Relaxed point defects in Mg2SeS3 (P21)

Each is one defect in a periodic cell, named by the atoms that it adds and removes. Nearby atoms may have rearranged, and its site needn't be the most stable one. Unless it was free, the lattice is the bulk crystal's, which may come from another functional.

One Mg vacancy (Mg15S24Se8, charge -2), relaxed in r2SCAN+rVV10:
47
Lattice="-6.1511 6.1748 -6.1771 -6.1511 -6.1748 -6.1771 -6.2036 6.1748 6.1865" pbc="T T T"
S -9.862 0.673 -8.382
S -11.715 3.737 -8.332
Mg -9.203 -3.081 -7.881
Mg -12.202 0.072 -7.766
Mg -9.224 3.029 -7.835
Mg -15.391 3.123 -7.775
Se -8.592 -0.596 -7.065
S -12.916 2.506 -7.137
Se -9.905 2.471 -5.287
S -5.634 5.596 -5.263
S -5.56 -0.582 -5.234
S -11.69 5.611 -5.204
Mg -6.167 -3.069 -4.635
Mg -9.245 -0.025 -4.559
Mg -12.434 3.165 -4.617
Mg -6.213 3.187 -4.642
Mg -9.255 6.155 -4.547
S -8.589 -2.429 -3.991
S -12.945 0.644 -4.017
S -6.758 0.656 -4.034
S -8.632 3.732 -3.953
S -14.782 3.777 -4.017
S -12.891 6.828 -4.001
S -6.817 6.813 -4.044
S -9.885 0.642 -2.215
S -3.757 0.651 -2.183
S -11.733 3.732 -2.152
S -5.562 3.733 -2.165
S -9.89 6.849 -2.171
S -11.735 9.911 -2.152
Mg -9.286 3.04 -1.553
Mg -12.302 6.228 -1.597
Mg -6.177 0.021 -1.53
Mg -12.271 0.058 -1.529
S -12.952 2.517 -0.96
S -6.767 2.511 -0.955
S -12.941 8.685 -0.955
Se -2.426 -0.62 -0.91
Se -8.579 5.564 -0.899
Se -8.645 -0.596 -0.82
Se -9.906 2.385 0.942
Se -3.726 2.485 0.866
Se -9.909 8.627 0.909
S -5.596 5.577 0.966
Mg -6.254 3.086 1.581
Mg -9.285 6.156 1.632
S -8.65 3.766 2.175

One Mg vacancy (Mg15S24Se8, charge -1, atomic moments summing to 0.7 μB), relaxed in r2SCAN+rVV10:
47
Lattice="-6.1511 6.1748 -6.1771 -6.1511 -6.1748 -6.1771 -6.2036 6.1748 6.1865" pbc="T T T"
S -12.943 0.638 -10.227
S -9.842 0.664 -8.429
S -11.722 3.752 -8.324
Mg -9.201 -3.086 -7.886
Mg -12.204 0.058 -7.771
Mg -9.225 3.035 -7.838
Mg -15.398 3.107 -7.769
Se -8.602 -0.593 -7.09
S -12.913 2.496 -7.146
Se -9.91 2.462 -5.278
S -5.64 5.591 -5.272
S -11.739 -0.588 -5.212
S -5.564 -0.58 -5.229
S -11.709 5.609 -5.207
Mg -6.167 -3.056 -4.638
Mg -9.247 -0.025 -4.554
Mg -12.44 3.152 -4.614
Mg -6.215 3.168 -4.641
Mg -9.252 6.154 -4.546
S -8.589 -2.42 -3.991
S -12.941 0.642 -4.019
S -6.767 0.644 -4.029
S -8.63 3.734 -3.966
S -14.788 3.79 -4.037
S -12.889 6.823 -4.005
S -9.876 0.642 -2.182
S -3.744 0.653 -2.184
S -5.558 3.729 -2.167
S -9.88 6.842 -2.183
S -11.732 3.734 -2.15
S -11.736 9.914 -2.147
Mg -9.281 3.054 -1.558
Mg -12.291 6.225 -1.581
Mg -6.16 0.042 -1.522
Mg -12.285 0.059 -1.545
S -12.953 2.515 -0.964
S -6.766 2.516 -0.953
S -12.943 8.68 -0.96
Se -2.441 -0.622 -0.897
Se -8.582 5.562 -0.898
Se -8.67 -0.581 -0.766
Se -3.724 2.482 0.879
Se -9.914 8.621 0.912
Se -9.903 2.388 0.951
Mg -6.252 3.101 1.577
Mg -9.284 6.154 1.632
S -8.646 3.768 2.175

One Se vacancy (Mg16S24Se7, charge -2), loosely relaxed in r2SCAN+rVV10:
47
Lattice="-6.1511 6.1748 -6.1771 -6.1511 -6.1748 -6.1771 -6.2036 6.1748 6.1865" pbc="T T T"
S -10.429 1.304 -9.151
S -11.825 3.963 -8.185
Mg -9.198 3.099 -8.126
Mg -12.157 0.125 -7.861
Mg -9.091 -3.05 -7.636
Se -8.563 -0.657 -7.088
S -12.941 2.592 -7.074
Se -9.878 2.403 -5.356
S -5.662 5.508 -5.265
S -11.701 -0.526 -5.239
S -11.793 5.584 -5.194
S -5.482 -0.637 -5.132
Mg -9.141 -0.117 -4.657
Mg -6.23 3.091 -4.654
Mg -12.343 3.102 -4.578
Mg -9.377 6.099 -4.603
Mg -5.929 -3.295 -4.31
Mg -15.403 6.048 -4.34
S -7.007 6.661 -4.155
S -8.63 3.719 -4.052
S -6.734 0.612 -4.009
S -12.91 0.66 -4.002
S -12.946 6.817 -3.954
S -8.529 -2.508 -3.92
S -14.771 3.672 -3.919
S -9.859 0.703 -2.166
S -3.701 0.728 -2.17
S -5.528 3.736 -2.188
S -9.94 6.823 -2.194
S -11.649 3.686 -2.053
S -11.71 9.917 -2.149
Mg -9.168 3.122 -1.673
Mg -9.249 9.24 -1.591
Mg -12.268 0.036 -1.539
Mg -6.144 0.165 -1.504
Mg -12.365 6.135 -1.432
S -6.75 2.562 -0.951
S -12.975 8.687 -1.008
Se -2.462 -0.658 -0.943
Se -8.571 5.592 -0.925
Se -8.643 -0.542 -0.768
S -12.735 2.444 -0.752
Se -9.896 8.585 0.922
Se -3.779 2.485 0.971
Mg -6.352 3.236 1.595
Mg -9.221 6.061 1.677
S -8.72 3.705 1.856

One Se vacancy (Mg16S24Se7, charge -4), loosely relaxed in r2SCAN+rVV10:
47
Lattice="-6.1511 6.1748 -6.1771 -6.1511 -6.1748 -6.1771 -6.2036 6.1748 6.1865" pbc="T T T"
S -10.495 1.37 -9.154
Mg -9.193 3.109 -8.112
S -11.66 4.081 -7.968
Mg -12.186 0.16 -7.876
Mg -15.287 3.183 -7.798
Mg -9.129 -3.113 -7.552
Se -8.611 -0.679 -7.082
S -12.863 2.649 -7.02
S -11.645 -0.536 -5.279
Se -9.869 2.307 -5.33
S -5.659 5.521 -5.271
S -5.466 -0.608 -5.153
S -11.904 5.389 -5.002
Mg -6.218 3.101 -4.681
Mg -9.449 6.163 -4.656
Mg -8.994 -0.236 -4.565
Mg -12.4 3.001 -4.516
Mg -15.445 6.059 -4.289
S -8.65 3.771 -4.167
S -7.041 6.692 -4.213
Mg -6.075 -3.13 -4.138
S -12.896 0.587 -4.018
S -6.619 0.678 -3.967
S -14.832 3.651 -3.863
S -13 6.719 -3.832
S -8.345 -2.381 -3.742
S -3.564 0.626 -2.385
S -5.628 3.803 -2.267
S -9.961 6.893 -2.195
S -11.681 9.883 -2.174
S -9.843 0.689 -2.143
S -11.72 3.676 -2.051
Mg -9.275 3.152 -1.86
Mg -12.231 0.012 -1.538
Mg -12.394 6.138 -1.399
Mg -5.836 0.403 -1.171
S -6.974 2.667 -1.145
Se -2.396 -0.665 -1.002
Se -8.592 5.597 -1.001
S -12.967 8.693 -1.008
Se -8.559 -0.403 -0.668
S -12.734 2.421 -0.703
Se -4.251 2.066 0.529
Se -9.871 8.599 0.868
Mg -6.295 3.171 1.51
Mg -9.171 5.971 1.557
S -8.638 3.641 1.864

One Se vacancy (Mg16S24Se7, charge -3, atomic moments summing to 0.6 μB), loosely relaxed in r2SCAN+rVV10:
47
Lattice="-6.1511 6.1748 -6.1771 -6.1511 -6.1748 -6.1771 -6.2036 6.1748 6.1865" pbc="T T T"
S -10.46 1.33 -9.156
Mg -9.178 3.086 -8.11
S -11.714 3.978 -8.069
Mg -12.168 0.131 -7.864
Mg -15.353 3.109 -7.796
Mg -9.133 -3.079 -7.585
Se -8.571 -0.654 -7.107
S -12.903 2.599 -7.045
Se -9.866 2.357 -5.342
S -5.667 5.519 -5.268
S -11.689 -0.528 -5.248
S -11.854 5.528 -5.171
S -5.471 -0.622 -5.146
Mg -6.22 3.108 -4.665
Mg -9.427 6.152 -4.653
Mg -9.088 -0.188 -4.633
Mg -12.354 3.08 -4.562
Mg -15.413 6.048 -4.301
Mg -6.032 -3.225 -4.232
S -7.032 6.664 -4.17
S -8.639 3.748 -4.097
S -12.906 0.647 -4.007
S -6.688 0.652 -4.014
S -14.791 3.66 -3.889
S -12.964 6.782 -3.918
S -8.365 -2.375 -3.773
S -9.86 0.698 -2.16
S -3.69 0.68 -2.238
S -5.565 3.747 -2.211
S -9.936 6.842 -2.197
S -11.7 9.908 -2.153
S -11.667 3.685 -2.057
Mg -9.196 3.127 -1.747
Mg -12.263 0.031 -1.542
Mg -6.124 0.18 -1.485
Mg -12.364 6.138 -1.432
Se -2.445 -0.655 -0.962
S -6.829 2.566 -1.028
S -12.964 8.687 -1.001
Se -8.577 5.588 -0.94
Se -8.634 -0.484 -0.713
S -12.744 2.442 -0.749
Se -3.943 2.362 0.838
Se -9.88 8.592 0.899
Mg -6.309 3.184 1.55
Mg -9.205 6.032 1.649
S -8.664 3.69 1.878

One S vacancy (Mg16S23Se8, charge -2), relaxed in r2SCAN+rVV10:
47
Lattice="-6.1511 6.1748 -6.1771 -6.1511 -6.1748 -6.1771 -6.2036 6.1748 6.1865" pbc="T T T"
S -11.717 -0.575 -11.406
S -12.934 0.624 -10.188
S -9.933 0.539 -8.294
S -11.771 3.678 -8.317
Mg -9.325 2.959 -7.967
S -12.996 2.492 -7.1
Se -8.526 -0.642 -7.035
S -5.554 -0.567 -5.283
Se -9.862 2.489 -5.272
S -11.76 5.585 -5.242
S -11.528 -0.463 -5.069
Mg -6.26 3.157 -4.667
Mg -6.073 -3.1 -4.63
Mg -12.376 3.153 -4.598
Mg -9.158 0.028 -4.469
Mg -15.473 6.246 -4.547
Mg -9.352 6.236 -4.469
S -8.569 -2.449 -4.077
S -13.018 6.844 -4.138
S -6.725 0.646 -4.041
S -12.861 0.711 -3.962
S -14.81 3.777 -4.006
S -8.618 3.8 -3.949
S -11.96 9.971 -2.366
S -3.695 0.619 -2.29
S -10.009 6.942 -2.269
S -5.536 3.642 -2.224
S -9.875 0.736 -2.107
S -11.693 3.727 -2.096
Mg -9.397 9.19 -1.808
Mg -12.235 6.32 -1.682
Mg -6.074 -0.066 -1.598
Mg -12.3 0.052 -1.55
Mg -3.058 3.059 -1.645
Mg -6.192 6.159 -1.459
Mg -9.231 3.099 -1.416
S -6.663 2.29 -1.098
S -13.058 8.739 -1.059
Se -2.478 -0.705 -0.967
Se -8.642 -0.672 -0.896
S -12.923 2.5 -0.914
Se -8.16 5.072 -0.302
Se -3.821 2.54 0.813
Se -9.933 8.693 0.818
Mg -6.618 3.351 1.237
Se -9.65 2.65 1.477
Mg -9.3 6.257 1.51

One S vacancy (Mg16S23Se8, charge -4), relaxed in r2SCAN+rVV10:
47
Lattice="-6.1511 6.1748 -6.1771 -6.1511 -6.1748 -6.1771 -6.2036 6.1748 6.1865" pbc="T T T"
S -11.403 -0.447 -11.266
S -12.827 0.624 -10.171
S -9.782 0.791 -8.284
S -11.842 3.749 -8.312
Mg -9.445 3.272 -7.842
Mg -12.257 0.115 -7.739
S -13.003 2.515 -7.079
Se -8.429 -0.448 -7.001
Se -7.931 4.792 -6.658
S -11.755 -0.478 -5.329
S -11.714 5.615 -5.213
S -5.721 -0.778 -5.061
Se -9.999 2.428 -5.147
Mg -6.392 3.429 -4.787
Mg -9.135 5.988 -4.769
Mg -6.263 -3.15 -4.629
Mg -9.32 -0.099 -4.482
Mg -12.467 3.211 -4.481
Mg -15.198 6.119 -4.367
S -12.99 0.657 -4.068
S -8.584 -2.501 -4.038
S -6.923 0.534 -3.967
S -14.7 3.816 -3.952
S -12.79 6.915 -3.962
S -8.715 3.62 -3.77
S -9.724 6.742 -2.45
S -3.819 0.737 -2.209
S -5.609 3.816 -2.2
S -9.869 0.689 -2.123
S -11.677 3.763 -2.02
Mg -3.04 3.024 -1.818
Mg -9.474 9.24 -1.691
Mg -6.071 0.149 -1.587
Mg -9.286 3.055 -1.46
Mg -11.981 6.429 -1.321
S -12.924 2.456 -0.955
S -6.759 2.598 -0.933
Se -8.617 5.597 -0.886
Se -8.614 -0.641 -0.838
Se -10.793 8.274 0.28
Se -3.639 2.402 0.755
Se -9.89 2.439 1.008
Mg -6.166 3.218 1.522
Mg -9.549 6.455 1.662
S -8.662 3.893 2.175
S -5.483 3.795 3.695
Mg -6.089 6.014 4.509

One S vacancy (Mg16S23Se8, charge -3, atomic moments summing to 0.6 μB), relaxed in r2SCAN+rVV10:
47
Lattice="-6.1511 6.1748 -6.1771 -6.1511 -6.1748 -6.1771 -6.2036 6.1748 6.1865" pbc="T T T"
S -11.584 -0.615 -11.321
S -12.861 0.586 -10.175
S -9.786 0.747 -8.316
S -11.809 3.726 -8.323
Mg -9.083 -3.073 -7.917
Mg -9.39 3.211 -7.853
Mg -12.244 0.138 -7.705
S -12.976 2.522 -7.066
Se -8.4 -0.443 -7.014
S -11.74 -0.502 -5.284
Se -9.892 2.474 -5.254
S -11.709 5.631 -5.203
S -5.717 -0.8 -5.065
Mg -9.15 6.064 -4.7
Mg -6.276 -3.166 -4.607
Mg -9.293 -0.06 -4.522
Mg -12.461 3.231 -4.514
Mg -6.09 3.132 -4.384
Mg -15.287 6.084 -4.44
S -12.962 0.682 -4.06
S -8.621 -2.474 -3.988
S -12.838 6.895 -3.967
S -6.884 0.519 -3.942
S -8.54 3.673 -3.945
S -14.702 3.823 -3.932
S -9.738 6.742 -2.421
S -3.869 0.845 -2.303
S -11.837 9.902 -2.31
S -9.875 0.681 -2.158
S -11.648 3.776 -2.057
S -5.537 3.818 -2.049
Mg -9.546 9.264 -1.69
Mg -9.236 3.067 -1.574
Mg -6.084 0.082 -1.535
Mg -11.992 6.444 -1.332
S -12.87 2.462 -0.966
Se -8.629 -0.659 -0.866
S -6.755 2.57 -0.887
Se -8.585 5.567 -0.919
Se -2.253 -0.804 -0.827
Se -10.692 8.204 0.307
Se -3.691 2.454 0.804
Se -9.918 2.428 0.931
Mg -6.195 3.206 1.599
Mg -9.444 6.347 1.605
S -8.684 3.821 2.16
Mg -6.096 6.034 4.548

One interstitial Mg atom (Mg17S24Se8, charge +2), relaxed in r2SCAN+rVV10:
49
Lattice="-6.1511 6.1748 -6.1771 -6.1511 -6.1748 -6.1771 -6.2036 6.1748 6.1865" pbc="T T T"
S -12.963 0.679 -10.166
S -11.697 3.692 -8.363
S -9.886 0.673 -8.312
Mg -9.2 -3.114 -7.786
Mg -9.202 3.083 -7.793
Mg -12.294 0.092 -7.703
Se -8.577 -0.62 -7.057
S -12.912 2.533 -7.115
Se -9.902 2.481 -5.298
S -5.702 5.616 -5.255
S -5.528 -0.635 -5.216
S -11.718 -0.515 -5.214
S -11.72 5.628 -5.229
Mg -6.334 -3.017 -4.602
Mg -9.23 0.024 -4.551
Mg -12.382 3.148 -4.621
Mg -6.229 3.123 -4.618
Mg -9.252 6.184 -4.552
Mg -15.797 5.908 -4.373
S -8.612 3.8 -4.06
S -6.737 0.608 -4.05
S -12.948 0.673 -4.008
S -14.772 3.718 -3.968
S -8.672 -2.393 -3.948
S -12.82 6.824 -3.888
S -9.916 0.692 -2.17
S -3.686 0.678 -2.22
S -11.794 3.773 -2.162
S -5.492 3.825 -2.187
S -9.899 6.811 -2.164
S -11.659 9.983 -1.931
Mg -9.371 3.174 -1.787
Mg -6.011 -0.049 -1.724
Mg -12.329 0.126 -1.55
Mg -9.205 9.167 -1.587
S -6.807 2.445 -1.411
Mg -12.247 6.216 -1.413
Se -2.433 -0.605 -0.903
S -12.943 2.54 -0.925
Se -8.599 5.532 -0.883
S -12.939 8.681 -0.911
Se -8.602 -0.549 -0.843
Mg -7.767 1.509 0.453
Se -9.984 2.481 0.908
Se -3.776 2.486 0.908
Se -9.925 8.638 0.911
Mg -9.251 6.162 1.621
Mg -5.977 3.399 1.912
S -8.57 3.712 2.167

One interstitial Mg atom (Mg17S24Se8, charge +1, atomic moments summing to 0.7 μB), relaxed in r2SCAN+rVV10:
49
Lattice="-6.1511 6.1748 -6.1771 -6.1511 -6.1748 -6.1771 -6.2036 6.1748 6.1865" pbc="T T T"
S -9.885 0.676 -8.366
S -11.684 3.682 -8.388
Mg -9.142 3.098 -7.871
Mg -12.301 0.07 -7.729
Mg -15.3 3.021 -7.72
Se -8.588 -0.622 -7.099
S -12.882 2.517 -7.128
Se -9.88 2.484 -5.34
S -5.517 -0.644 -5.236
S -11.672 -0.435 -5.242
S -5.764 5.549 -5.239
S -11.715 5.586 -5.241
Mg -6.319 -3.038 -4.631
Mg -9.185 0.027 -4.591
Mg -6.242 3.076 -4.595
Mg -12.382 3.163 -4.641
Mg -15.79 5.964 -4.495
Mg -9.278 6.161 -4.531
S -8.66 -2.409 -3.96
S -6.721 0.577 -4.041
S -12.894 0.732 -4.011
S -14.799 3.74 -3.988
S -8.631 3.769 -4.028
S -6.846 6.818 -3.981
S -12.868 6.755 -3.945
S -9.915 0.606 -2.234
S -3.693 0.648 -2.221
S -11.846 3.766 -2.184
S -5.549 3.785 -2.18
S -9.886 6.818 -2.155
Mg -9.453 3.083 -1.772
S -11.575 10.011 -1.784
Mg -6.02 -0.062 -1.666
Mg -3.12 3.063 -1.647
Mg -12.325 0.152 -1.516
Mg -12.249 6.216 -1.459
S -6.823 2.363 -1.37
S -13.049 2.547 -0.986
Se -2.426 -0.586 -0.869
Se -8.618 5.487 -0.889
S -12.907 8.668 -0.892
Se -8.557 -0.493 -0.834
Mg -7.839 1.967 0.705
Se -10.232 2.285 0.719
Se -3.813 2.483 0.925
Se -9.908 8.582 0.931
Mg -9.192 6.09 1.641
Mg -5.859 3.589 2.063
S -8.316 3.809 2.249

One interstitial Se atom (Mg16S24Se9, charge +2), loosely relaxed in r2SCAN+rVV10:
49
Lattice="-6.1511 6.1748 -6.1771 -6.1511 -6.1748 -6.1771 -6.2036 6.1748 6.1865" pbc="T T T"
S -12.843 0.712 -10.133
S -11.773 3.589 -8.423
S -9.912 0.685 -8.321
Mg -9.271 3.102 -7.752
Mg -15.455 3.186 -7.77
Mg -12.272 -0.01 -7.706
S -12.993 2.423 -7.263
Se -8.635 -0.592 -7.027
S -12.161 4.807 -6.002
S -11.771 -0.499 -5.2
S -5.597 -0.544 -5.153
Se -9.925 2.468 -5.236
S -5.624 5.626 -5.22
Mg -6.314 -2.999 -4.714
Mg -6.27 3.224 -4.583
S -11.581 6.032 -4.616
Mg -9.327 0.018 -4.491
Mg -15.594 6.158 -4.55
Mg -12.431 2.892 -4.374
Mg -9.02 6.295 -4.421
S -6.86 0.745 -4.105
S -8.653 -2.362 -3.959
S -14.798 3.807 -3.927
S -8.69 3.794 -3.94
Se -13.207 7.148 -3.736
S -10.025 0.74 -2.166
S -3.801 0.715 -2.129
S -11.801 3.807 -2.094
S -5.599 3.753 -2.123
S -9.921 6.943 -2.094
S -11.781 9.985 -2.08
Mg -6.258 0.279 -1.788
Mg -9.324 3.118 -1.58
Mg -3.129 3.105 -1.597
Mg -12.375 0.089 -1.498
Mg -12.288 6.298 -1.33
S -13.026 2.547 -0.951
Se -8.635 -0.473 -0.899
S -6.826 2.58 -0.897
S -12.982 8.799 -0.865
Se -2.539 -0.573 -0.817
Se -8.651 5.609 -0.842
Se -9.99 2.533 0.932
Se -9.926 8.729 0.938
Se -3.817 2.549 0.953
Mg -6.312 3.375 1.595
Mg -9.368 6.216 1.672
S -8.743 3.832 2.244
S -6.899 6.754 2.219

One interstitial Se atom (Mg16S24Se9, charge +4), loosely relaxed in r2SCAN+rVV10:
49
Lattice="-6.1511 6.1748 -6.1771 -6.1511 -6.1748 -6.1771 -6.2036 6.1748 6.1865" pbc="T T T"
S -11.678 -0.447 -11.37
S -12.923 0.7 -10.133
S -9.852 0.726 -8.369
S -11.719 3.709 -8.294
Mg -12.177 0.1 -7.733
Mg -15.441 3.143 -7.742
Mg -9.252 3.113 -7.723
Se -8.587 -0.578 -7.087
S -12.984 2.523 -7.123
S -5.565 -0.559 -5.183
Se -9.926 2.477 -5.219
S -11.734 5.592 -5.075
Mg -12.441 3.122 -4.703
Mg -6.107 3.282 -4.709
Mg -9.395 -0.087 -4.635
Mg -6.38 -2.949 -4.473
Mg -15.383 6.061 -4.466
Mg -9.25 6.271 -4.529
S -6.756 0.688 -4.056
S -8.591 3.83 -4.051
S -12.983 0.7 -3.968
S -12.971 6.858 -3.952
S -8.697 -2.355 -3.901
S -14.748 3.73 -3.902
Mg -8.097 1.961 -2.612
S -9.977 0.571 -2.141
S -3.761 0.735 -2.073
S -5.586 3.796 -2.146
S -9.974 6.881 -2.143
S -11.745 9.967 -2.083
S -11.858 3.787 -1.972
Mg -3.148 3.135 -1.568
Mg -12.378 6.435 -1.452
Mg -5.996 -0.067 -1.386
Se -9.656 3.471 -1.18
S -12.983 8.798 -0.88
Se -8.584 -0.571 -0.829
Se -2.474 -0.577 -0.826
S -12.951 2.533 -0.792
S -6.646 2.566 -0.83
Se -8.686 5.742 -0.792
Se -9.871 8.673 0.932
Se -3.778 2.527 0.956
S -5.697 5.627 0.965
Se -9.983 2.559 1.082
Mg -6.216 3.177 1.711
Mg -9.354 6.266 1.826
S -8.648 3.857 2.231
Mg -6.239 6.218 4.666

One interstitial Se atom (Mg16S24Se9, charge -2), loosely relaxed in r2SCAN+rVV10:
49
Lattice="-6.1511 6.1748 -6.1771 -6.1511 -6.1748 -6.1771 -6.2036 6.1748 6.1865" pbc="T T T"
S -12.957 0.689 -10.249
S -9.745 0.633 -8.478
S -11.762 3.712 -8.27
Mg -8.83 -3.363 -8.124
Mg -12.212 0.007 -7.944
Mg -9.319 2.968 -7.652
Se -8.449 -0.717 -7.238
S -13.046 2.47 -7.178
S -11.184 -0.083 -5.768
S -5.655 5.63 -5.307
S -5.489 -0.526 -5.181
S -11.786 5.499 -5.229
Se -9.972 2.379 -5.12
Mg -15.581 6.252 -4.689
Mg -9.07 -0.062 -4.595
Mg -12.516 3.1 -4.609
Mg -6.27 3.17 -4.601
Mg -6.204 -2.93 -4.504
Mg -9.305 6.165 -4.535
S -14.953 3.973 -4.177
S -8.662 -2.456 -3.999
S -6.742 0.65 -3.996
S -8.596 3.834 -3.96
S -13.053 6.637 -4.019
S -13.508 1.31 -3.398
S -9.939 0.68 -2.284
S -9.966 6.85 -2.274
S -5.535 3.617 -2.189
S -11.85 9.875 -2.157
S -3.941 0.57 -2.014
S -11.642 3.792 -2.026
Mg -9.384 9.171 -1.669
Mg -12.384 0.142 -1.608
Mg -9.19 3.161 -1.602
Mg -6.253 -0.058 -1.52
Mg -12.216 6.237 -1.531
S -6.805 2.371 -1.07
Se -8.744 -0.651 -0.949
S -12.997 8.65 -0.902
Se -2.527 -0.691 -0.846
S -12.787 2.661 -0.697
Se -8.458 5.635 -0.717
Se -3.634 2.456 0.705
Se -9.994 2.528 0.909
Se -10.028 8.688 0.864
Se -6.731 4.97 1.179
Mg -6.103 2.642 1.516
Mg -9.235 6.247 1.808
S -8.782 3.668 2.371

One interstitial Se atom (Mg16S24Se9, charge -4), loosely relaxed in r2SCAN+rVV10:
49
Lattice="-6.1511 6.1748 -6.1771 -6.1511 -6.1748 -6.1771 -6.2036 6.1748 6.1865" pbc="T T T"
Mg -9.255 2.751 -8.737
S -10.049 0.434 -8.409
Mg -9.104 -2.888 -7.667
Mg -12.367 0.175 -7.61
Se -8.519 -0.456 -6.963
S -13.032 2.449 -6.953
S -6.376 -0.712 -5.384
Se -9.877 2.518 -5.36
S -11.676 -0.497 -5.183
S -5.676 5.35 -5.172
S -11.683 5.625 -5.208
Mg -12.328 3.23 -4.659
Mg -6.173 -3.303 -4.642
Mg -9.201 6.052 -4.59
Mg -9.345 -0.02 -4.482
Mg -6.372 3.046 -4.547
Mg -15.442 5.804 -4.523
S -6.801 6.673 -3.993
S -12.883 6.817 -3.966
S -6.998 0.62 -3.928
S -12.576 0.841 -3.854
S -8.683 3.662 -3.856
S -8.664 -2.508 -3.814
S -14.56 3.682 -3.753
S -5.175 -2.102 -2.686
S -9.8 6.669 -2.31
S -11.813 9.878 -2.228
S -9.908 0.521 -2.102
S -5.593 3.702 -2.089
S -3.704 0.946 -1.914
S -11.646 3.775 -1.916
Mg -6.046 0.004 -1.566
Mg -9.217 9.047 -1.488
Mg -12.282 -0.041 -1.44
Mg -12.136 6.578 -1.407
Mg -9.34 2.902 -1.348
S -13.314 8.807 -1.216
Se -8.534 -0.791 -0.913
Se -2.469 -0.582 -0.86
S -6.782 2.429 -0.917
S -12.933 2.456 -0.911
Se -8.621 5.461 -0.851
Se -10.622 8.257 0.443
Se -3.727 2.477 0.938
Se -9.943 1.942 0.982
Mg -6.257 3.091 1.505
Se -10.162 5.015 1.659
Mg -8.873 7.428 1.952
S -8.127 4.433 2.335

One interstitial Se atom (Mg16S24Se9, charge +1, atomic moments summing to 0.7 μB), loosely relaxed in r2SCAN+rVV10:
49
Lattice="-6.1511 6.1748 -6.1771 -6.1511 -6.1748 -6.1771 -6.2036 6.1748 6.1865" pbc="T T T"
S -12.859 0.703 -10.138
S -11.774 3.606 -8.445
S -9.92 0.686 -8.316
Mg -9.286 3.101 -7.752
Mg -15.453 3.188 -7.753
Mg -12.286 0.012 -7.707
S -13.005 2.422 -7.275
Se -8.646 -0.595 -7.019
S -12.047 4.896 -6.026
S -11.777 -0.5 -5.197
S -5.596 -0.54 -5.162
Se -9.915 2.454 -5.237
S -5.614 5.632 -5.224
Mg -6.302 -3.009 -4.693
Mg -6.27 3.232 -4.58
Mg -9.318 0.013 -4.496
Mg -12.461 2.941 -4.513
Mg -15.574 6.155 -4.538
S -11.567 5.872 -4.402
Mg -9.055 6.325 -4.438
S -6.856 0.739 -4.094
S -8.653 -2.364 -3.958
S -8.691 3.812 -3.951
S -14.806 3.799 -3.932
Se -13.192 7.154 -3.737
S -10.023 0.736 -2.173
S -3.791 0.719 -2.144
S -11.843 3.782 -2.115
S -5.599 3.768 -2.129
S -9.921 6.949 -2.067
S -11.784 9.994 -2.074
Mg -6.249 0.247 -1.777
Mg -9.341 3.123 -1.603
Mg -3.128 3.111 -1.593
Mg -12.372 0.088 -1.505
Mg -12.321 6.316 -1.336
Se -8.641 -0.479 -0.898
S -13.031 2.529 -0.927
S -6.822 2.58 -0.912
Se -2.529 -0.572 -0.832
Se -8.66 5.599 -0.83
S -12.992 8.816 -0.843
Se -9.979 2.526 0.92
Se -3.814 2.543 0.945
Se -9.952 8.721 0.938
Mg -6.295 3.352 1.591
Mg -9.358 6.22 1.672
S -8.734 3.825 2.241
S -6.89 6.787 2.212

One interstitial Se atom (Mg16S24Se9, charge +3, atomic moments summing to 0.7 μB), relaxed in r2SCAN+rVV10:
49
Lattice="-6.1511 6.1748 -6.1771 -6.1511 -6.1748 -6.1771 -6.2036 6.1748 6.1865" pbc="T T T"
S -11.666 -0.475 -11.372
S -12.911 0.688 -10.15
S -9.837 0.728 -8.379
S -11.709 3.711 -8.291
Mg -12.14 0.078 -7.761
Mg -15.435 3.139 -7.753
Mg -9.238 3.109 -7.707
Se -8.609 -0.581 -7.067
S -12.96 2.507 -7.128
S -5.582 -0.54 -5.177
Se -9.914 2.47 -5.232
S -11.733 5.588 -5.113
Mg -12.433 3.103 -4.713
Mg -6.142 3.225 -4.681
Mg -9.327 -0.065 -4.578
Mg -6.327 -2.963 -4.499
Mg -15.364 6.041 -4.48
Mg -9.263 6.259 -4.523
S -8.555 3.849 -4.12
S -12.966 0.68 -3.978
S -6.783 0.683 -3.97
S -12.954 6.851 -3.968
S -8.655 -2.377 -3.918
S -14.757 3.714 -3.917
Mg -8.316 2.221 -2.39
S -9.971 0.529 -2.161
S -12.09 3.778 -2.167
S -3.736 0.709 -2.096
S -5.547 3.769 -2.149
S -9.935 6.89 -2.129
S -11.749 9.958 -2.086
Mg -3.138 3.109 -1.566
Mg -12.369 0.046 -1.503
Mg -6.025 -0.021 -1.463
Mg -12.378 6.371 -1.473
Se -9.879 3.736 -1.014
S -12.963 8.752 -0.893
Se -8.576 -0.598 -0.831
Se -2.461 -0.585 -0.822
S -13.026 2.519 -0.843
S -6.563 2.503 -0.823
Se -8.555 5.809 -0.78
Se -9.903 8.671 0.928
Se -3.779 2.521 0.964
S -5.657 5.622 0.96
Se -9.921 2.513 1.127
Mg -6.215 3.183 1.694
Mg -9.337 6.263 1.795
S -8.625 3.851 2.285
